Relaxed structures: P-1 CaGe2O5(100) on R-3m YOF(0001)

2 cells of CaGe2O5(100) on 6 of YOF(0001), with [011] along [1-210]; the film is strained by +2.9% and −1.1% in the plane and −0.7% along its normal. The learned potential PET-MAD placed the film on the substrate, for up to three pairs of terminations. DFT then relaxed up to 6 Å on each side of the interface, with the rest of the substrate held and the rest of the film rigid, and the same atoms of each slab alone.

The interface (16 Ca, 36 F, 32 Ge, 116 O and 36 Y atoms), relaxed in r2SCAN+rVV10:
236
Lattice="-7.5721 0 0 1.893 -9.8364 0 0 0 51.84" pbc="T T F"
F -3.784 -8.74 6.708
F 0.003 -8.74 6.708
F -5.676 -5.461 6.708
F -1.891 -5.461 6.708
F -3.784 -2.182 6.708
F 0.003 -2.182 6.708
Y -5.679 -7.651 7.771
Y -1.893 -7.651 7.771
Y -3.786 -4.372 7.771
Y 0 -4.372 7.771
Y -5.679 -1.093 7.771
Y -1.893 -1.093 7.771
O -3.784 -6.558 8.342
O 0.002 -6.558 8.342
O -5.677 -3.279 8.342
O -1.891 -3.279 8.342
O -7.571 0 8.342
O -3.785 0 8.342
O -5.678 -7.65 10.027
O -1.893 -7.65 10.027
O -3.785 -4.371 10.027
O 0.001 -4.371 10.027
O -5.678 -1.092 10.027
O -1.893 -1.092 10.027
Y -3.787 -6.557 10.589
Y -0.001 -6.557 10.589
Y -5.68 -3.278 10.589
Y -1.894 -3.278 10.589
Y -3.787 0 10.589
Y -0.001 0 10.589
F -3.786 -8.743 11.649
F 0 -8.743 11.649
F -5.679 -5.465 11.649
F -1.893 -5.465 11.649
F -3.786 -2.186 11.649
F 0 -2.186 11.649
F -3.786 -6.558 13.005
F 0 -6.558 13.005
F -5.679 -3.279 13.005
F -1.893 -3.279 13.005
F -3.786 0 13.005
F 0 0 13.005
Y -3.786 -8.743 14.052
Y 0 -8.743 14.052
Y -5.679 -5.465 14.052
Y -1.893 -5.465 14.052
Y -3.786 -2.186 14.052
Y 0 -2.186 14.052
O -5.679 -7.651 14.607
O -1.893 -7.651 14.607
O -3.786 -4.372 14.607
O 0 -4.372 14.607
O -5.679 -1.093 14.607
O -1.893 -1.093 14.607
O -3.786 -8.743 16.324
O 0 -8.743 16.324
O -5.679 -5.465 16.324
O -1.893 -5.465 16.324
O -3.786 -2.186 16.324
O 0 -2.186 16.324
Y -5.679 -7.651 16.88
Y -1.893 -7.651 16.88
Y -3.786 -4.372 16.88
Y 0 -4.372 16.88
Y -5.679 -1.093 16.88
Y -1.893 -1.093 16.88
F -3.786 -6.558 17.926
F 0 -6.558 17.926
F -5.679 -3.279 17.926
F -1.893 -3.279 17.926
F -3.786 0 17.926
F 0 0 17.926
F -5.676 -7.63 19.282
F -1.884 -7.633 19.297
F -3.806 -4.365 19.31
F 0.019 -4.386 19.294
F -5.671 -1.104 19.277
F -1.901 -1.095 19.284
Y -1.882 -9.829 20.34
Y -3.787 -6.547 20.346
Y -1.915 -3.248 20.326
Y -7.558 -0.016 20.267
Y 0.001 -6.545 20.364
Y -5.669 -3.299 20.386
O -3.781 -8.745 20.842
O 0.026 -8.735 20.872
O -1.887 -5.43 20.885
O 0.012 -2.21 20.878
O -3.817 -2.146 20.941
O -5.688 -5.495 20.974
O -1.941 -3.231 22.54
O -7.554 -0.017 22.47
O -1.864 -9.764 22.62
O -3.724 -6.578 22.603
O -0.076 -6.585 22.692
O -5.659 -3.308 22.657
Y -3.835 -8.786 23.06
Y 0.112 -8.793 23.104
Y -1.915 -5.347 23.109
Y -0.001 -2.189 23.128
Y -5.659 -5.494 23.28
Y -3.793 -2.14 23.258
F -5.605 -7.731 24.085
F -1.759 -1.088 24.072
F -5.766 -1.034 24.136
F -3.721 -4.397 24.19
F -0.161 -4.249 24.194
F -2.245 -7.836 24.618
O -6.016 -5.396 25.809
O -3.486 -0.39 25.848
O -0.017 -7.833 25.949
Ge -1.575 -8.547 26.144
O -4.629 -2.799 26.318
Ge -5.839 -3.938 26.747
O -5.078 -7.422 26.986
Ge 0.875 -6.675 26.988
O -2.145 -2.368 27.009
O 0.304 -2.997 27.107
O -2.612 -7.868 27.323
Ge -3.708 -1.489 27.313
O -0.484 -5.508 27.521
Ge -1.269 -3.774 27.622
O -5.288 -0.524 27.745
Ge -4.221 -8.757 27.77
O 1.856 -9.83 28.014
O -2.755 -4.829 28.013
O -5.552 -4.706 28.424
O -2.864 -0.189 28.625
O 0.432 -7.476 28.788
Ge 0.538 -9.239 28.965
Ge -3.988 -4.163 29.037
O -4.144 -2.431 29.003
Ca -1.817 -6.66 29.088
Ca -6.599 -1.797 29.085
O -1.126 -3.17 29.387
O -4.113 -8.022 29.455
Ca -5.809 -6.42 30.635
O -3.756 -4.975 30.571
O -0.918 -0.004 30.579
Ca -2.962 -1.396 30.716
Ge -3.523 -8.788 30.934
O -0.57 -5.619 30.906
Ge -0.667 -3.868 30.936
O -5.333 -0.696 30.918
O -1.978 -7.991 31.11
O -6.7 -3.078 31.136
O -4.752 -8.251 32.041
O -1.913 -3.332 32.041
O 0.393 -7.66 32.053
O -4.34 -2.742 32.053
Ge 1.204 -9.256 32.401
Ge -1.161 -6.798 32.401
Ge -3.528 -4.338 32.401
Ge -5.894 -1.879 32.401
O -2.715 -5.934 32.747
O 0.124 -1.016 32.747
O -5.143 -5.344 32.763
O -2.303 -0.425 32.763
O -0.325 -5.608 33.687
O -5.057 -0.69 33.687
Ge -1.617 -9.734 33.93
O -1.724 -7.983 33.874
Ge -6.349 -4.816 33.93
O -6.457 -3.065 33.874
Ca -4.096 -7.225 34.072
Ca -1.256 -2.307 34.072
O 1.345 -8.655 34.257
O -3.387 -3.737 34.257
O -5.816 -5.561 35.445
O -2.976 -0.643 35.445
Ca -0.371 -6.991 35.631
Ca -5.103 -2.072 35.631
Ge -5.694 -9.4 35.773
O -2.746 -6.233 35.829
Ge -2.854 -4.481 35.773
O 0.093 -1.315 35.829
O -4.146 -8.611 36.015
O -1.306 -3.692 36.015
O 0.673 -8.871 36.942
O -4.059 -3.953 36.942
O -1.754 -8.281 36.954
O -6.486 -3.363 36.954
Ge -3.308 -7.418 37.302
Ge -5.675 -4.959 37.302
Ge -0.468 -2.5 37.302
Ge -2.835 -0.04 37.302
O -4.862 -6.555 37.648
O -2.022 -1.637 37.648
O 0.283 -5.964 37.663
O -4.45 -1.046 37.663
O -2.471 -6.229 38.587
O -7.204 -1.31 38.587
O -3.871 -8.604 38.774
Ge -0.924 -5.437 38.831
O -1.031 -3.685 38.774
Ge -5.656 -0.519 38.831
Ca 1.33 -7.846 38.973
Ca -3.403 -2.928 38.973
O -0.801 -9.276 39.158
O -5.534 -4.358 39.158
O -0.376 -6.153 40.347
O -5.109 -1.235 40.347
Ca -2.491 -7.639 40.525
Ca 0.348 -2.721 40.525
O -4.884 -6.857 40.717
Ge -4.977 -5.106 40.653
O -2.045 -1.939 40.717
Ge -2.137 -0.188 40.653
O 1.326 -9.275 40.897
O -3.407 -4.357 40.897
O -1.455 -9.512 41.801
O -6.188 -4.594 41.801
O -3.905 -8.888 41.939
O -1.066 -3.97 41.939
Ge -5.46 -8.02 42.144
Ge -2.62 -3.102 42.144
Ge -0.22 -5.604 42.286
Ge -4.952 -0.685 42.286
O 0.517 -7.306 42.475
O -1.89 -6.569 42.505
O -4.215 -2.388 42.475
O -6.623 -1.651 42.505
O -4.68 -6.937 43.527
O -1.84 -2.019 43.527
Ca -0.911 -8.524 43.816
Ge -3.08 -6.201 43.757
Ca -5.644 -3.606 43.816
Ge -0.24 -1.283 43.757
O 1.472 -9.369 43.904
O -3.26 -4.451 43.904
O 0.097 -5.115 44.012
O -4.635 -0.197 44.012
Ca -4.118 -8.726 44.962
Ca -1.279 -3.808 44.962
O -2.482 -7.123 45.123
O 0.357 -2.205 45.123

The strained slab of P-1 CaGe2O5(100) alone (16 Ca, 32 Ge and 80 O atoms), relaxed in r2SCAN+rVV10:
128
Lattice="-7.5721 0 0 1.893 -9.8364 0 0 0 33.6" pbc="T T F"
O -6.201 -5.482 7.136
O -3.361 -0.563 7.136
O 0.013 -7.978 7.477
O -4.719 -3.06 7.477
Ge -1.234 -8.991 8.078
Ge -5.966 -4.072 8.078
O -5.029 -7.438 8.313
Ge 0.901 -6.732 8.341
O -2.189 -2.519 8.313
Ge -3.832 -1.813 8.341
O -2.566 -7.948 8.489
O 0.273 -3.03 8.489
Ge -4.12 -8.783 8.997
O -0.473 -5.531 8.968
Ge -1.28 -3.865 8.997
O -5.205 -0.613 8.969
O -2.771 -4.917 9.393
O -7.503 0.001 9.393
O -0.84 -9.626 9.795
O -5.572 -4.708 9.795
O 0.625 -7.364 10.232
O -4.107 -2.446 10.232
Ge 0.741 -9.106 10.368
Ca -1.807 -6.753 10.388
Ge -3.992 -4.188 10.368
Ca -6.54 -1.835 10.388
O -4.005 -8.078 10.735
O -1.166 -3.16 10.735
O -3.77 -4.95 11.927
O -0.93 -0.032 11.927
Ca -5.796 -6.329 12.007
Ca -2.956 -1.41 12.008
O -0.578 -5.62 12.244
O -5.31 -0.702 12.244
Ge -3.505 -8.788 12.262
Ge -0.666 -3.87 12.262
O -1.958 -8.002 12.464
O -6.69 -3.084 12.464
O -4.738 -8.245 13.375
O 0.407 -7.654 13.387
O -1.898 -3.327 13.375
O -4.325 -2.736 13.387
Ge 1.219 -9.251 13.736
Ge -1.147 -6.792 13.736
Ge -3.514 -4.332 13.736
Ge -5.88 -1.874 13.736
O -2.701 -5.929 14.082
O -5.128 -5.338 14.097
O 0.139 -1.011 14.082
O -2.289 -0.42 14.097
O -0.31 -5.602 15.021
O -5.043 -0.684 15.021
O -1.71 -7.978 15.208
O -6.442 -3.059 15.208
Ge -1.602 -9.729 15.264
Ge -6.335 -4.811 15.264
Ca -4.082 -7.22 15.406
Ca -1.242 -2.302 15.406
O 1.36 -8.65 15.591
O -3.373 -3.732 15.591
O -5.801 -5.555 16.779
O -2.962 -0.637 16.779
Ca -0.356 -6.985 16.965
Ca -5.089 -2.067 16.965
Ge -5.679 -9.394 17.107
Ge -2.84 -4.476 17.107
O -2.732 -6.228 17.163
O 0.107 -1.309 17.163
O -4.131 -8.605 17.349
O -1.292 -3.687 17.349
O 0.688 -8.866 18.276
O -1.739 -8.275 18.288
O -4.045 -3.948 18.276
O -6.472 -3.357 18.288
Ge -3.293 -7.413 18.636
Ge -5.66 -4.953 18.636
Ge -0.454 -2.495 18.636
Ge -2.821 -0.035 18.636
O -4.847 -6.55 18.982
O 0.297 -5.959 18.997
O -2.008 -1.631 18.982
O -4.435 -1.041 18.997
O -2.457 -6.223 19.922
O -7.189 -1.305 19.922
O -3.856 -8.598 20.108
O -1.017 -3.68 20.108
Ge -0.909 -5.431 20.165
Ge -5.642 -0.513 20.165
Ca 1.344 -7.841 20.307
Ca -3.389 -2.922 20.307
O -0.787 -9.271 20.492
O -5.519 -4.353 20.492
O -0.362 -6.148 21.681
O -5.094 -1.23 21.681
Ca -2.477 -7.634 21.859
Ca 0.363 -2.715 21.859
Ge -4.963 -5.101 21.987
Ge -2.123 -0.183 21.987
O -4.87 -6.852 22.051
O -2.03 -1.934 22.051
O 1.34 -9.27 22.231
O -3.393 -4.352 22.231
O -1.441 -9.507 23.136
O -6.173 -4.588 23.136
O -3.891 -8.883 23.273
O -1.051 -3.965 23.273
Ge -5.446 -8.014 23.478
Ge -2.606 -3.096 23.478
Ge -0.205 -5.598 23.62
Ge -4.938 -0.68 23.62
O 0.532 -7.301 23.809
O -1.876 -6.564 23.84
O -4.201 -2.382 23.809
O -6.608 -1.646 23.84
O -4.665 -6.932 24.861
O -1.826 -2.014 24.861
Ca -0.897 -8.518 25.15
Ge -3.065 -6.196 25.091
Ca -5.63 -3.6 25.15
Ge -0.226 -1.278 25.091
O 1.487 -9.364 25.238
O -3.246 -4.445 25.238
O 0.112 -5.11 25.346
O -4.621 -0.192 25.346
Ca -4.104 -8.721 26.296
Ca -1.264 -3.802 26.296
O -2.468 -7.118 26.457
O 0.372 -2.2 26.457
